Relaxed structures from a DFT study of Cr on Ga's site in InGaZnO4 (P2/m)

They can include metastable forms and reference structures, such as a clean host or a free molecule. Learned potentials proposed many of the starting structures, and made any amorphous part.

A periodic cell (CrGa23In24O96Zn24, net moment 3 μB), relaxed in DD-r2SCAN (24.7% exact exchange):
168
Lattice="-9.4467 3.2725 -8.5453 -1.9887 -9.8174 8.5453 -7.7065 6.545 8.5453" pbc="T T T"
O -11.392 4.936 -5.38
O -8.549 3.276 -5.279
In -10.438 -0.003 -4.288
In -7.583 1.636 -4.277
In -10.439 3.277 -4.29
O -6.61 0 -3.272
O -12.324 3.268 -3.29
O -9.497 -1.634 -3.156
O -9.497 1.637 -3.165
Zn -12.366 0.013 -1.317
Zn -6.644 0.002 -1.299
Zn -12.365 3.271 -1.315
Zn -6.656 3.274 -1.308
Zn -12.375 6.545 -1.295
Ga -9.495 -1.63 -1.226
Ga -9.496 1.638 -1.235
Ga -3.787 1.65 -1.23
Ga -9.502 4.906 -1.231
Ga -15.228 8.179 -1.22
O -10.401 -3.265 -1.03
O -10.402 0.004 -1.032
O -4.673 0.003 -1.021
O -10.402 3.27 -1.033
O -7.663 -1.634 -0.922
O -13.384 1.642 -0.924
O -7.666 1.636 -0.925
O -13.382 4.902 -0.926
O -9.479 -4.894 0.918
O -9.478 -1.629 0.919
O -3.746 -1.634 0.918
O -9.481 1.638 0.921
O -3.772 1.659 0.918
O -15.195 4.893 0.923
O -9.489 4.907 0.925
O -15.225 8.179 0.926
O -6.738 -3.27 1.023
O -12.468 -3.234 1.021
O -12.465 0.013 1.033
O -6.741 0.003 1.027
O -1.038 0.103 1.024
O -12.464 3.273 1.034
O -6.755 3.272 1.031
O -12.475 6.543 1.03
Ga -7.647 -4.903 1.222
Ga -13.376 -1.611 1.228
Ga -7.645 -1.634 1.22
Cr -1.871 -1.637 1.163
Ga -13.371 1.643 1.228
Ga -7.651 1.634 1.227
Ga -13.367 4.904 1.232
Zn -10.504 -6.522 1.295
Zn -10.501 -3.26 1.299
Zn -4.763 -3.276 1.292
Zn -10.498 0.005 1.301
Zn -4.765 0.006 1.293
Zn -10.499 3.268 1.306
Zn -16.221 6.52 1.299
O -7.65 -1.637 3.148
O -1.902 -1.636 3.123
O -7.652 -4.905 3.15
O -13.379 -1.628 3.158
O -13.376 1.641 3.159
O -7.655 1.636 3.158
O -13.365 4.907 3.164
O -7.658 4.905 3.162
O -13.378 8.178 3.153
O -10.546 -3.27 3.272
O -4.817 -3.274 3.263
O -10.542 0.001 3.275
O -4.817 0.005 3.265
O -16.26 3.271 3.281
O -10.54 3.27 3.282
O -4.829 3.278 3.279
O -16.253 6.539 3.271
O -10.544 6.541 3.281
In -3.839 -1.635 4.241
In -6.716 -6.544 4.265
In -9.571 -4.906 4.267
In -3.854 -4.911 4.273
In -12.432 -3.264 4.283
In -6.707 -3.27 4.265
In -15.293 -1.633 4.277
In -9.57 -1.637 4.266
In -12.433 0.002 4.271
In -6.706 -0.003 4.265
In -15.289 1.637 4.278
In -9.571 1.632 4.281
In -3.854 1.641 4.276
In -12.427 3.272 4.281
In -6.715 3.27 4.279
In -15.287 4.907 4.279
In -9.569 4.906 4.275
In -12.43 6.544 4.279
O -8.603 -6.543 5.264
O -2.885 -6.545 5.274
O -14.324 -3.265 5.278
O -8.597 -3.273 5.263
O -2.877 -3.264 5.254
O -14.322 0.001 5.274
O -8.594 -0.009 5.264
O -14.314 3.273 5.278
O -8.603 3.27 5.282
O -5.783 -8.18 5.386
O -11.487 -4.909 5.385
O -5.77 -4.906 5.382
O -11.487 -1.635 5.388
O -5.758 -1.637 5.378
O -17.205 1.634 5.397
O -11.495 1.633 5.389
O -5.769 1.632 5.389
O -11.47 4.908 5.412
Zn -2.923 -6.522 7.245
Zn -8.641 -3.281 7.236
Zn -14.365 -0.005 7.246
Zn -8.639 -0.025 7.237
Ga -5.773 -4.901 7.313
Ga -11.491 -1.644 7.318
Ga -5.766 -1.637 7.308
Ga -17.203 1.643 7.326
Ga -11.492 1.621 7.319
Ga -5.766 1.627 7.319
Zn -8.638 3.231 7.254
Zn -14.349 3.274 7.25
Ga -11.473 4.909 7.337
Zn -8.64 6.583 7.255
O -6.68 -6.533 7.51
O -12.396 -3.278 7.513
O -6.676 -3.267 7.508
O -18.108 0.006 7.525
O -12.399 -0.012 7.516
O -6.673 -0.006 7.512
O -12.377 3.269 7.525
O -6.671 3.262 7.522
O -3.95 -8.15 7.599
O -9.661 -4.912 7.622
O -3.943 -4.886 7.614
O -9.662 -1.653 7.621
O -15.386 -1.638 7.635
O -15.369 1.638 7.625
O -9.665 1.601 7.6
O -9.621 4.907 7.678
O -5.758 -4.901 9.465
O -11.478 -1.647 9.469
O -5.754 -1.64 9.467
O -11.476 1.614 9.465
O -8.74 -3.286 9.579
O -14.466 -0.004 9.576
O -8.737 -0.039 9.576
O -8.742 3.169 9.569
Ga -3.935 -8.123 9.784
Ga -9.648 -4.915 9.775
Ga -9.649 -1.661 9.779
Ga -15.376 -1.638 9.77
Zn -12.501 -0.014 9.849
Ga -9.651 1.577 9.786
Zn -6.781 -6.531 9.851
Zn -12.497 -3.278 9.852
Zn -6.775 -3.269 9.851
Zn -6.772 -0.01 9.851
O -9.65 -1.647 11.71
O -9.649 1.613 11.712
O -6.818 -3.27 11.826
O -12.532 -0.006 11.822
In -8.705 -3.275 12.827
In -11.564 -1.638 12.83
In -8.701 -0.006 12.829
O -10.595 -3.278 13.829
O -7.765 -4.91 13.943

A periodic cell (CrGa23In24O96Zn24, charge +2, net moment 1 μB), relaxed in r2SCAN:
168
Lattice="-9.5138 3.2959 -8.5977 -2.0024 -9.8877 8.5977 -7.7605 6.5918 8.5977" pbc="T T T"
O -11.453 4.921 -5.437
O -8.625 3.299 -5.311
In -7.63 1.648 -4.291
In -10.487 -0.031 -4.234
In -10.49 3.324 -4.244
O -6.629 -0.004 -3.282
O -12.409 3.284 -3.298
O -9.55 -1.675 -3.156
O -9.564 1.649 -3.175
Zn -12.458 -0.007 -1.291
Zn -6.694 -0.009 -1.304
Zn -12.464 3.296 -1.297
Zn -6.692 3.295 -1.304
Zn -12.462 6.593 -1.308
Ga -9.569 -1.654 -1.207
Ga -9.565 1.642 -1.218
Ga -3.797 1.628 -1.211
Ga -9.564 4.953 -1.221
Ga -15.343 8.235 -1.218
O -10.482 -0.004 -1.06
O -10.487 -3.301 -1.012
O -10.481 3.299 -1.044
O -7.717 -1.648 -0.91
O -4.68 -0.073 -0.917
O -13.481 1.644 -0.944
O -7.711 1.641 -0.931
O -13.492 4.946 -0.923
O -9.569 -4.947 0.937
O -9.565 -1.638 0.925
O -9.559 1.637 0.907
O -3.809 1.661 0.933
O -15.33 4.939 0.926
O -9.552 4.939 0.926
O -15.312 8.233 0.94
O -12.555 -3.294 1.039
O -6.807 -3.293 1.037
O -12.55 -0.001 1.018
O -6.801 0.003 1.03
O -12.562 3.289 1.026
O -6.789 3.292 1.019
O -12.56 6.588 1.037
O -1.105 -0.129 1.12
Ga -7.718 -4.951 1.237
Ga -13.466 -1.64 1.243
Ga -7.722 -1.642 1.241
O -3.634 -1.643 1.222
Ga -13.468 1.639 1.23
Ga -7.715 1.657 1.227
Ga -13.474 4.939 1.211
Zn -10.54 -6.603 1.323
Zn -4.873 -3.371 1.325
Zn -10.577 -3.286 1.317
Cr -1.985 -1.649 1.325
Zn -10.585 0.003 1.328
Zn -4.872 0.082 1.326
Zn -10.581 3.29 1.269
Zn -16.294 6.591 1.332
O -1.887 -1.649 3.14
O -7.687 4.941 3.148
O -7.703 -4.944 3.176
O -13.467 -1.642 3.182
O -7.714 -1.636 3.179
O -13.472 1.629 3.176
O -7.711 1.652 3.17
O -13.481 4.939 3.157
O -13.47 8.258 3.171
O -10.615 -3.286 3.294
O -4.845 -3.274 3.285
O -10.628 0.01 3.306
O -4.851 -0.015 3.288
O -16.363 3.283 3.315
O -10.617 3.279 3.252
O -4.852 3.294 3.295
O -16.376 6.581 3.299
O -10.615 6.611 3.251
In -12.524 3.279 4.234
In -9.623 4.945 4.181
In -12.523 6.604 4.228
In -6.757 -6.592 4.329
In -9.632 -4.933 4.298
In -3.88 -4.946 4.31
In -12.513 -3.282 4.298
In -6.769 -3.293 4.304
In -15.394 -1.65 4.315
In -9.643 -1.638 4.318
In -12.518 0.005 4.333
In -6.775 0.008 4.313
In -15.395 1.638 4.33
In -3.882 1.649 4.306
In -9.643 1.655 4.292
In -6.758 3.298 4.29
In -15.382 4.931 4.321
In -3.916 -1.647 4.365
O -8.666 -6.589 5.311
O -2.904 -6.601 5.318
O -14.412 -3.309 5.309
O -8.664 -3.288 5.314
O -2.895 -3.284 5.299
O -14.418 -0.006 5.333
O -8.675 0.026 5.328
O -14.382 3.289 5.333
O -8.68 3.328 5.288
O -11.553 4.943 5.336
O -11.56 -4.923 5.434
O -5.803 -4.934 5.423
O -11.57 -1.64 5.441
O -5.827 -1.642 5.432
O -5.817 1.656 5.432
O -5.8 -8.283 5.454
O -17.337 1.623 5.45
O -11.56 1.695 5.464
Zn -8.716 3.327 7.23
Ga -11.562 4.944 7.178
Zn -8.714 6.556 7.229
Zn -2.943 -6.605 7.303
Zn -8.697 -3.284 7.295
Zn -14.46 0.003 7.312
Zn -8.702 0.017 7.308
Zn -14.461 3.299 7.307
Ga -5.807 -4.945 7.373
Ga -5.821 -1.651 7.385
Ga -11.567 -1.633 7.379
Ga -17.343 1.642 7.387
Ga -5.832 1.646 7.377
Ga -11.559 1.672 7.394
O -6.709 -6.609 7.557
O -12.487 -3.286 7.583
O -6.724 -3.302 7.566
O -18.29 -0.01 7.633
O -12.473 0.027 7.576
O -6.733 -0.001 7.571
O -6.774 3.297 7.621
O -3.936 -8.296 7.748
O -3.958 -4.957 7.668
O -9.716 -4.939 7.678
O -15.496 -1.65 7.68
O -9.716 -1.631 7.682
O -15.49 1.653 7.691
O -12.442 3.372 7.692
O -9.698 1.706 7.759
O -9.785 4.941 7.776
O -5.796 -4.942 9.518
O -5.799 -1.651 9.52
O -11.552 -1.638 9.521
O -11.568 1.639 9.547
O -8.787 -3.29 9.627
O -14.555 0 9.62
O -8.788 0.003 9.646
O -8.861 3.424 9.726
Ga -3.974 -8.208 9.84
Ga -9.699 -4.941 9.797
Ga -9.704 -1.652 9.828
Ga -15.46 -1.649 9.82
Ga -9.728 1.617 9.848
Zn -6.829 -6.563 9.913
Zn -12.579 -3.292 9.863
Zn -6.816 -3.297 9.916
Zn -12.591 -0.022 9.92
Zn -6.813 -0.013 9.93
O -9.709 -1.65 11.775
O -9.696 1.663 11.771
O -6.852 -3.301 11.899
O -12.624 0.001 11.901
In -8.757 -3.303 12.886
In -11.639 -1.651 12.886
In -8.756 -0.018 12.911
O -10.681 -3.327 13.885
O -7.83 -4.949 14.043

A periodic cell (CrGa23In24O96Zn24, charge +1, net moment 2 μB), relaxed in r2SCAN:
168
Lattice="-9.5138 3.2959 -8.5977 -2.0024 -9.8877 8.5977 -7.7605 6.5918 8.5977" pbc="T T T"
O -11.462 4.94 -5.429
O -8.619 3.299 -5.315
In -10.508 -0.008 -4.28
In -7.636 1.648 -4.294
In -10.509 3.303 -4.283
O -6.642 -0.001 -3.283
O -12.416 3.29 -3.296
O -9.562 -1.655 -3.166
O -9.564 1.648 -3.174
Zn -12.459 -0.002 -1.307
Zn -6.695 -0.006 -1.303
Zn -12.462 3.293 -1.309
Zn -6.697 3.295 -1.305
Zn -12.462 6.592 -1.304
Ga -9.57 -1.648 -1.221
Ga -9.566 1.644 -1.226
Ga -3.804 1.637 -1.218
Ga -9.568 4.946 -1.229
Ga -15.337 8.238 -1.223
O -10.484 -3.296 -1.022
O -10.484 -0.001 -1.041
O -4.698 -0.042 -0.965
O -10.483 3.295 -1.033
O -7.719 -1.647 -0.92
O -13.478 1.646 -0.927
O -7.714 1.643 -0.927
O -13.486 4.943 -0.922
O -9.561 -4.942 0.93
O -9.558 -1.642 0.926
O -9.554 1.641 0.917
O -3.805 1.653 0.928
O -15.325 4.941 0.926
O -9.555 4.942 0.927
O -15.316 8.238 0.933
O -12.553 -3.295 1.034
O -6.793 -3.29 1.032
O -12.551 -0.001 1.028
O -6.789 -0.002 1.028
O -12.558 3.293 1.032
O -6.791 3.293 1.024
O -12.559 6.591 1.033
O -3.697 -1.645 1.087
O -1.08 -0.06 1.081
Ga -7.709 -4.943 1.235
Ga -13.466 -1.643 1.237
Ga -7.713 -1.644 1.237
Cr -1.948 -1.648 1.243
Ga -13.467 1.643 1.228
Ga -7.707 1.649 1.228
Ga -13.47 4.94 1.22
Zn -10.557 -6.593 1.313
Zn -10.575 -3.288 1.314
Zn -4.831 -3.318 1.314
Zn -10.58 0.002 1.315
Zn -4.83 0.026 1.316
Zn -10.579 3.29 1.282
Zn -16.315 6.591 1.318
O -7.708 -4.943 3.174
O -13.468 -1.645 3.178
O -7.713 -1.641 3.177
O -1.932 -1.648 3.153
O -13.471 1.638 3.175
O -7.71 1.649 3.172
O -13.474 4.942 3.166
O -7.697 4.943 3.157
O -13.47 8.249 3.172
O -10.617 -3.29 3.292
O -4.86 -3.296 3.285
O -10.623 0.005 3.298
O -4.862 0.004 3.288
O -16.369 3.29 3.305
O -10.618 3.286 3.267
O -4.855 3.297 3.293
O -16.374 6.586 3.291
O -10.618 6.603 3.267
In -9.63 4.944 4.225
In -6.76 -6.591 4.315
In -9.638 -4.939 4.299
In -3.883 -4.946 4.309
In -12.517 -3.29 4.302
In -6.763 -3.294 4.304
In -15.396 -1.648 4.309
In -9.641 -1.643 4.308
In -3.888 -1.648 4.296
In -12.518 0.002 4.317
In -6.766 0.003 4.31
In -15.395 1.644 4.316
In -3.883 1.649 4.307
In -9.641 1.65 4.292
In -12.521 3.287 4.263
In -6.759 3.297 4.292
In -15.392 4.939 4.314
In -12.521 6.598 4.261
O -8.666 -6.59 5.31
O -2.907 -6.6 5.317
O -14.418 -3.3 5.313
O -8.664 -3.292 5.313
O -2.902 -3.29 5.301
O -14.419 -0.002 5.323
O -8.669 0.014 5.32
O -14.398 3.294 5.324
O -8.673 3.315 5.296
O -5.807 -8.265 5.443
O -11.567 -4.939 5.428
O -5.809 -4.943 5.428
O -11.569 -1.644 5.435
O -5.81 -1.645 5.424
O -17.332 1.634 5.44
O -11.564 1.674 5.447
O -5.818 1.657 5.434
O -11.552 4.943 5.384
Zn -2.944 -6.598 7.3
Zn -8.699 -3.29 7.294
Zn -14.461 0.002 7.304
Zn -8.701 0.008 7.301
Zn -14.459 3.3 7.302
Zn -8.707 3.306 7.251
Ga -11.561 4.944 7.264
Zn -8.706 6.579 7.252
Ga -5.81 -4.945 7.372
Ga -11.569 -1.64 7.375
Ga -5.814 -1.65 7.37
Ga -17.335 1.648 7.38
Ga -5.823 1.646 7.375
Ga -11.564 1.66 7.383
O -6.718 -6.602 7.564
O -12.485 -3.292 7.576
O -6.724 -3.298 7.566
O -18.268 -0.002 7.607
O -12.479 0.014 7.572
O -6.728 -0.003 7.568
O -12.459 3.339 7.639
O -6.754 3.297 7.602
O -3.95 -8.269 7.714
O -9.72 -4.942 7.676
O -3.961 -4.949 7.672
O -15.491 -1.648 7.679
O -9.719 -1.639 7.679
O -15.483 1.653 7.684
O -9.708 1.678 7.72
O -9.748 4.942 7.752
O -5.799 -4.944 9.521
O -5.801 -1.65 9.523
O -11.556 -1.641 9.522
O -11.565 1.644 9.533
O -8.791 -3.293 9.627
O -14.556 0.001 9.624
O -8.791 0.001 9.637
O -8.838 3.355 9.686
Ga -3.967 -8.219 9.839
Ga -9.705 -4.943 9.808
Ga -9.707 -1.651 9.828
Ga -15.466 -1.647 9.825
Ga -9.723 1.627 9.843
Zn -6.826 -6.579 9.911
Zn -12.58 -3.293 9.879
Zn -6.818 -3.296 9.91
Zn -12.586 -0.009 9.915
Zn -6.816 -0.01 9.92
O -9.711 -1.649 11.773
O -9.707 1.648 11.772
O -6.856 -3.298 11.894
O -12.624 -0.001 11.895
In -8.759 -3.299 12.89
In -11.642 -1.65 12.891
In -8.761 -0.008 12.909
O -10.675 -3.316 13.894
O -7.825 -4.946 14.036

A periodic cell (CrGa23In24O96Zn24, net moment 3 μB), relaxed in r2SCAN:
168
Lattice="-9.5138 3.2959 -8.5977 -2.0024 -9.8877 8.5977 -7.7605 6.5918 8.5977" pbc="T T T"
O -11.474 4.972 -5.416
O -8.61 3.3 -5.32
In -10.512 -0.003 -4.314
In -7.637 1.648 -4.304
In -10.513 3.301 -4.317
O -6.657 0 -3.285
O -12.411 3.291 -3.304
O -9.563 -1.645 -3.172
O -9.563 1.649 -3.181
Zn -12.454 0.014 -1.322
Zn -6.69 0.002 -1.304
Zn -12.454 3.295 -1.32
Zn -6.703 3.297 -1.314
Zn -12.464 6.592 -1.3
Ga -9.564 -1.642 -1.23
Ga -9.564 1.649 -1.239
Ga -3.815 1.662 -1.232
Ga -9.57 4.941 -1.235
Ga -15.338 8.238 -1.223
O -10.48 -3.288 -1.031
O -10.481 0.005 -1.033
O -4.71 0.001 -1.019
O -10.481 3.294 -1.034
O -7.714 -1.645 -0.925
O -7.716 1.647 -0.928
O -13.476 1.654 -0.927
O -13.475 4.937 -0.928
O -9.55 -4.93 0.922
O -9.548 -1.64 0.922
O -3.763 -1.645 0.925
O -9.55 1.649 0.923
O -3.801 1.672 0.922
O -15.308 4.93 0.927
O -9.559 4.941 0.927
O -15.336 8.237 0.929
O -12.55 -3.256 1.022
O -6.778 -3.293 1.024
O -12.547 0.014 1.034
O -6.78 0.003 1.027
O -1.047 0.098 1.03
O -12.547 3.297 1.035
O -6.796 3.295 1.031
O -12.559 6.59 1.03
Ga -7.7 -4.938 1.226
Ga -13.469 -1.621 1.232
Ga -7.697 -1.646 1.223
Cr -1.878 -1.649 1.172
Ga -7.703 1.645 1.23
Ga -13.465 1.655 1.232
Ga -13.462 4.939 1.234
Zn -10.582 -6.572 1.299
Zn -10.574 -3.284 1.305
Zn -4.792 -3.298 1.295
Zn -10.572 0.005 1.306
Zn -4.794 0.005 1.296
Zn -10.573 3.291 1.31
Zn -16.34 6.569 1.303
O -1.914 -1.648 3.14
O -7.707 -4.94 3.166
O -13.474 -1.639 3.175
O -7.705 -1.648 3.164
O -7.709 1.647 3.174
O -13.471 1.652 3.176
O -13.461 4.942 3.18
O -7.713 4.94 3.177
O -13.473 8.236 3.169
O -10.621 -3.293 3.285
O -4.85 -3.297 3.274
O -10.617 0.001 3.288
O -4.85 0.005 3.276
O -16.374 3.294 3.295
O -10.615 3.293 3.294
O -4.863 3.302 3.293
O -16.367 6.586 3.283
O -10.618 6.588 3.294
In -6.763 -6.591 4.292
In -9.639 -4.94 4.291
In -3.881 -4.946 4.298
In -12.52 -3.287 4.309
In -6.753 -3.293 4.29
In -15.401 -1.645 4.304
In -9.637 -1.649 4.292
In -3.865 -1.646 4.265
In -12.521 0.002 4.298
In -6.753 -0.003 4.291
In -15.397 1.648 4.305
In -9.638 1.643 4.306
In -3.881 1.653 4.302
In -12.515 3.295 4.306
In -6.763 3.293 4.304
In -15.395 4.942 4.305
In -9.636 4.941 4.3
In -12.518 6.59 4.304
O -8.664 -6.59 5.302
O -2.906 -6.592 5.313
O -14.426 -3.288 5.318
O -8.658 -3.296 5.301
O -2.897 -3.287 5.293
O -14.423 0.001 5.315
O -8.655 -0.009 5.303
O -14.415 3.297 5.318
O -8.664 3.293 5.32
O -5.823 -8.24 5.423
O -11.567 -4.944 5.421
O -5.81 -4.941 5.417
O -11.567 -1.646 5.425
O -5.797 -1.648 5.413
O -17.327 1.645 5.434
O -11.575 1.645 5.426
O -5.809 1.644 5.425
O -11.551 4.943 5.446
Zn -2.944 -6.568 7.293
Zn -8.703 -3.304 7.282
Zn -14.467 -0.005 7.295
Zn -8.7 -0.026 7.284
Zn -14.449 3.298 7.299
Zn -8.702 3.255 7.299
Zn -8.703 6.629 7.301
Ga -5.814 -4.935 7.361
Ga -11.573 -1.656 7.367
Ga -5.808 -1.649 7.356
Ga -11.573 1.633 7.368
Ga -5.809 1.639 7.368
Ga -17.326 1.655 7.376
Ga -11.551 4.944 7.383
O -6.732 -6.579 7.56
O -12.489 -3.301 7.565
O -6.728 -3.29 7.559
O -18.244 0.006 7.579
O -12.492 -0.012 7.568
O -6.725 -0.006 7.563
O -12.467 3.294 7.581
O -6.726 3.285 7.575
O -3.974 -8.209 7.65
O -9.726 -4.947 7.672
O -3.968 -4.92 7.664
O -9.727 -1.666 7.67
O -15.493 -1.65 7.684
O -9.729 1.612 7.651
O -15.475 1.651 7.675
O -9.684 4.941 7.723
O -5.802 -4.936 9.519
O -11.561 -1.659 9.524
O -5.797 -1.652 9.522
O -11.559 1.625 9.521
O -8.795 -3.31 9.632
O -14.562 -0.004 9.629
O -8.792 -0.041 9.629
O -8.805 3.196 9.627
Ga -3.961 -8.18 9.84
Ga -9.714 -4.951 9.83
Ga -15.483 -1.65 9.826
Ga -9.715 -1.673 9.835
Ga -9.717 1.588 9.841
Zn -6.827 -6.577 9.909
Zn -12.585 -3.302 9.909
Zn -6.822 -3.292 9.909
Zn -12.588 -0.015 9.906
Zn -6.819 -0.011 9.91
O -9.718 -1.659 11.779
O -9.717 1.624 11.781
O -6.865 -3.294 11.892
O -12.62 -0.006 11.887
In -8.766 -3.299 12.905
In -11.645 -1.65 12.908
In -8.763 -0.007 12.908
O -10.67 -3.302 13.92
O -7.821 -4.945 14.032
